Relaxed surfaces of PbZrO4 (P2/c)

Miller indices refer to the conventional cell with roughly a = 5.0 Å, b = 5.8 Å, c = 5.4 Å, beta = 90.5°. A slab's termination, or an adsorbate's site, needn't be the most stable one. Unless it was free, the lattice is the bulk crystal's, which may come from another functional.

A (111) slab with H2O added as an adsorbate (2 H, 25 O, 6 Pb and 6 Zr atoms), relaxed in r2SCAN with the first 12 atoms held:
39
Lattice="7.3387 0 0 3.4153 6.9243 0 0 0 23.6349" pbc="T T F"
O 3.581 6.353 6.317
O 8.074 6.217 6.543
O 5.761 4.094 6.62
O 2.526 3.663 7.134
Pb 7.738 4.277 7.201
Zr 6.101 0.46 7.27
O 7.661 2.03 7.309
Zr 4.207 4.926 7.507
Pb 2.345 1.56 7.785
O 4.461 1.679 8.096
O 5.588 6.453 8.368
O 10.027 6.223 8.776
O 7.549 4.452 9.34
O 4.649 4.314 9.549
O 2.278 2.208 9.831
Pb 4.423 2.336 10.25
Zr 6.084 5.732 10.267
O 6.515 1.779 10.404
O 4.221 0.143 10.707
Zr 8.066 3.106 10.86
Pb 9.741 6.518 10.877
O 4.543 6.63 11.324
O 9.498 4.537 11.573
O 6.587 4.381 11.775
O 4.145 2.615 12.361
O 1.231 2.381 12.718
O 6.24 0.226 13.038
Pb 1.034 0.357 13.416
Zr 2.601 3.909 13.573
Zr 4.597 1.399 13.832
O 6.518 6.779 13.787
Pb 6.39 4.547 13.901
O 4.289 5.138 13.979
O 8.363 4.643 14.519
O 6.059 2.59 14.642
O 3.174 2.444 14.802
H 7.364 1.942 15.258
O 0.799 1.302 15.456
H 1.645 1.824 15.482

A (111) slab with H2O added as an adsorbate (2 H, 25 O, 6 Pb and 6 Zr atoms), relaxed in r2SCAN with the first 12 atoms held:
39
Lattice="7.3387 0 0 3.4153 6.9243 0 0 0 23.6349" pbc="T T F"
O 3.581 6.353 6.317
O 8.074 6.217 6.543
O 5.761 4.094 6.62
O 2.526 3.663 7.134
Pb 7.738 4.277 7.201
Zr 6.101 0.46 7.27
O 7.661 2.03 7.309
Zr 4.207 4.926 7.507
Pb 2.345 1.56 7.785
O 4.461 1.679 8.096
O 5.588 6.453 8.368
O 10.027 6.223 8.776
O 7.556 4.441 9.343
O 4.652 4.302 9.548
O 2.264 2.202 9.842
Zr 6.079 5.724 10.245
Pb 4.407 2.338 10.308
O 6.51 1.787 10.403
O 4.21 0.128 10.68
Zr 8.056 3.111 10.849
Pb 9.714 6.514 10.862
O 4.534 6.634 11.27
O 9.499 4.527 11.569
O 6.594 4.4 11.784
O 4.135 2.573 12.413
O 1.208 2.402 12.769
O 6.274 0.29 12.989
Pb 1.047 0.358 13.303
Zr 2.657 3.861 13.564
O 6.473 6.818 13.794
Pb 6.418 4.593 13.896
Zr 4.684 1.438 14.048
O 4.269 5.181 13.967
O 8.429 4.76 14.516
O 6.124 2.692 14.641
O 3.239 2.515 14.858
H 8.572 5.966 15.334
O 5.139 0.008 15.733
H 5.848 0.123 16.369

A (111) slab with H2O added as an adsorbate (2 H, 25 O, 6 Pb and 6 Zr atoms), relaxed in r2SCAN with the first 12 atoms held:
39
Lattice="7.3387 0 0 3.4153 6.9243 0 0 0 23.6349" pbc="T T F"
O 3.581 6.353 6.317
O 8.074 6.217 6.543
O 5.761 4.094 6.62
O 2.526 3.663 7.134
Pb 7.738 4.277 7.201
Zr 6.101 0.46 7.27
O 7.661 2.03 7.309
Zr 4.207 4.926 7.507
Pb 2.345 1.56 7.785
O 4.461 1.679 8.096
O 5.588 6.453 8.368
O 10.027 6.223 8.776
O 7.549 4.461 9.342
O 4.656 4.319 9.546
O 2.285 2.204 9.829
Pb 4.439 2.338 10.242
Zr 6.082 5.743 10.279
O 6.527 1.768 10.405
O 4.226 0.145 10.713
Zr 8.08 3.105 10.852
Pb 9.757 6.509 10.879
O 4.549 6.623 11.374
O 9.489 4.542 11.588
O 6.576 4.359 11.764
O 4.141 2.604 12.348
O 1.246 2.385 12.706
O 6.209 0.231 13.037
Pb 0.993 0.364 13.483
Zr 2.596 3.859 13.587
O 6.525 6.763 13.722
Zr 4.538 1.318 13.77
Pb 6.395 4.576 13.868
O 4.317 5.086 13.961
O 8.341 4.603 14.525
O 6.018 2.592 14.7
O 3.222 2.419 14.793
H 6.874 2.186 15.048
O 0.711 1.137 15.418
H 1.545 1.618 15.579

A (111) slab with NH3 added as an adsorbate (3 H, 1 N, 24 O, 6 Pb and 6 Zr atoms), relaxed in r2SCAN with the first 12 atoms held:
40
Lattice="7.3387 0 0 3.4153 6.9243 0 0 0 23.6349" pbc="T T F"
O 3.581 6.353 6.317
O 8.074 6.217 6.543
O 5.761 4.094 6.62
O 2.526 3.663 7.134
Pb 7.738 4.277 7.201
Zr 6.101 0.46 7.27
O 7.661 2.03 7.309
Zr 4.207 4.926 7.507
Pb 2.345 1.56 7.785
O 4.461 1.679 8.096
O 5.588 6.453 8.368
O 10.027 6.223 8.776
O 7.556 4.439 9.342
O 4.653 4.303 9.545
O 2.265 2.201 9.84
Zr 6.082 5.721 10.243
Pb 4.408 2.339 10.302
O 6.512 1.781 10.416
O 4.211 0.128 10.695
Zr 8.061 3.111 10.856
Pb 9.717 6.512 10.868
O 4.537 6.626 11.279
O 9.498 4.529 11.574
O 6.595 4.399 11.778
O 4.132 2.588 12.399
O 1.216 2.391 12.763
O 6.28 0.268 13.025
Pb 1.061 0.355 13.311
Zr 2.647 3.881 13.583
O 6.481 6.815 13.845
Pb 6.429 4.579 13.894
Zr 4.679 1.435 14.009
O 4.283 5.184 13.988
O 8.421 4.727 14.509
O 6.125 2.674 14.635
O 3.242 2.511 14.858
H 8.64 6.143 15.73
N 5.13 0.203 16.015
H 5.969 0.508 16.494
H 4.362 0.279 16.671

A (111) slab with NH3 added as an adsorbate (3 H, 1 N, 24 O, 6 Pb and 6 Zr atoms), relaxed in r2SCAN with the first 12 atoms held:
40
Lattice="7.3387 0 0 3.4153 6.9243 0 0 0 23.6349" pbc="T T F"
O 3.581 6.353 6.317
O 8.074 6.217 6.543
O 5.761 4.094 6.62
O 2.526 3.663 7.134
Pb 7.738 4.277 7.201
Zr 6.101 0.46 7.27
O 7.661 2.03 7.309
Zr 4.207 4.926 7.507
Pb 2.345 1.56 7.785
O 4.461 1.679 8.096
O 5.588 6.453 8.368
O 10.027 6.223 8.776
O 7.557 4.443 9.348
O 4.659 4.314 9.545
O 2.264 2.223 9.833
Pb 4.412 2.339 10.249
Zr 6.093 5.715 10.27
O 6.511 1.794 10.422
O 4.214 0.146 10.716
Zr 8.057 3.128 10.883
Pb 9.728 6.513 10.861
O 4.546 6.652 11.267
O 9.507 4.534 11.57
O 6.612 4.427 11.823
O 4.13 2.632 12.343
O 1.25 2.391 12.772
O 6.282 0.229 13.003
Pb 1.066 0.356 13.31
Zr 2.636 3.927 13.595
Zr 4.651 1.448 13.82
O 6.495 6.847 13.879
Pb 6.434 4.566 14.02
O 4.288 5.2 13.957
O 6.15 2.543 14.549
O 8.441 4.749 14.532
O 3.337 2.562 14.843
N 5.907 4.75 16.391
H 5.098 4.142 16.458
H 5.69 5.67 16.752
H 6.682 4.346 16.901

A (111) slab with NH3 added as an adsorbate (3 H, 1 N, 24 O, 6 Pb and 6 Zr atoms), relaxed in r2SCAN with the first 12 atoms held:
40
Lattice="7.3387 0 0 3.4153 6.9243 0 0 0 23.6349" pbc="T T F"
O 3.581 6.353 6.317
O 8.074 6.217 6.543
O 5.761 4.094 6.62
O 2.526 3.663 7.134
Pb 7.738 4.277 7.201
Zr 6.101 0.46 7.27
O 7.661 2.03 7.309
Zr 4.207 4.926 7.507
Pb 2.345 1.56 7.785
O 4.461 1.679 8.096
O 5.588 6.453 8.368
O 10.027 6.223 8.776
O 7.542 4.456 9.34
O 4.636 4.328 9.559
O 2.274 2.201 9.828
Pb 4.419 2.339 10.237
Zr 6.089 5.744 10.284
O 6.512 1.776 10.395
O 4.23 0.144 10.7
Zr 8.059 3.093 10.86
Pb 9.764 6.519 10.863
O 4.559 6.639 11.395
O 9.501 4.537 11.554
O 6.584 4.369 11.763
O 4.109 2.587 12.349
O 1.234 2.4 12.715
O 6.2 0.159 12.993
Pb 1.026 0.366 13.5
Zr 2.589 3.933 13.516
Zr 4.657 1.321 13.733
O 6.568 6.734 13.772
Pb 6.397 4.523 13.891
O 4.283 5.07 13.979
O 8.388 4.621 14.513
O 5.986 2.575 14.568
O 3.163 2.399 14.854
H 2.399 1.928 15.31
N 0.945 1.07 15.54
H 7.456 1.675 15.538
H 0.743 0.253 16.111

A (111) slab with NH3 added as an adsorbate (3 H, 1 N, 24 O, 6 Pb and 6 Zr atoms), relaxed in r2SCAN with the first 12 atoms held:
40
Lattice="7.3387 0 0 3.4153 6.9243 0 0 0 23.6349" pbc="T T F"
O 3.581 6.353 6.317
O 8.074 6.217 6.543
O 5.761 4.094 6.62
O 2.526 3.663 7.134
Pb 7.738 4.277 7.201
Zr 6.101 0.46 7.27
O 7.661 2.03 7.309
Zr 4.207 4.926 7.507
Pb 2.345 1.56 7.785
O 4.461 1.679 8.096
O 5.588 6.453 8.368
O 10.027 6.223 8.776
O 7.556 4.452 9.344
O 4.663 4.317 9.543
O 2.281 2.212 9.83
Pb 4.433 2.339 10.241
Zr 6.093 5.734 10.274
O 6.526 1.776 10.417
O 4.226 0.151 10.707
Zr 8.078 3.109 10.864
Pb 9.753 6.514 10.878
O 4.557 6.623 11.343
O 9.487 4.546 11.593
O 6.593 4.381 11.779
O 4.134 2.635 12.34
O 1.243 2.382 12.733
O 6.244 0.225 13.036
Pb 1.042 0.359 13.434
Zr 2.612 3.903 13.594
Zr 4.62 1.414 13.789
O 6.549 6.771 13.804
Pb 6.415 4.554 13.902
O 4.296 5.145 14.011
O 6.03 2.616 14.63
O 8.386 4.622 14.568
O 3.219 2.453 14.81
H 7.394 1.868 15.462
N 0.855 1.212 15.553
H 1.75 1.718 15.635
H 0.722 0.528 16.285

A (111) slab (24 O, 6 Pb and 6 Zr atoms), relaxed in r2SCAN with the first 12 atoms held:
36
Lattice="7.3387 0 0 3.4153 6.9243 0 0 0 23.6349" pbc="T T F"
O 3.581 6.353 6.317
O 8.074 6.217 6.543
O 5.761 4.094 6.62
O 2.526 3.663 7.134
Pb 7.738 4.277 7.201
Zr 6.101 0.46 7.27
O 7.661 2.03 7.309
Zr 4.207 4.926 7.507
Pb 2.345 1.56 7.785
O 4.461 1.679 8.096
O 5.588 6.453 8.368
O 10.027 6.223 8.776
O 7.562 4.446 9.344
O 4.667 4.31 9.54
O 2.272 2.216 9.836
Pb 4.424 2.34 10.263
Zr 6.09 5.724 10.267
O 6.524 1.781 10.432
O 4.222 0.146 10.704
Zr 8.071 3.126 10.867
Pb 9.737 6.511 10.871
O 4.55 6.634 11.298
O 9.494 4.541 11.595
O 6.6 4.405 11.79
O 4.135 2.63 12.358
O 1.234 2.397 12.768
O 6.285 0.248 13.039
Pb 1.064 0.367 13.347
Zr 2.617 3.924 13.628
O 6.502 6.822 13.826
Zr 4.648 1.468 13.862
Pb 6.425 4.576 13.933
O 4.297 5.191 14.001
O 8.402 4.757 14.515
O 6.09 2.635 14.589
O 3.246 2.499 14.817
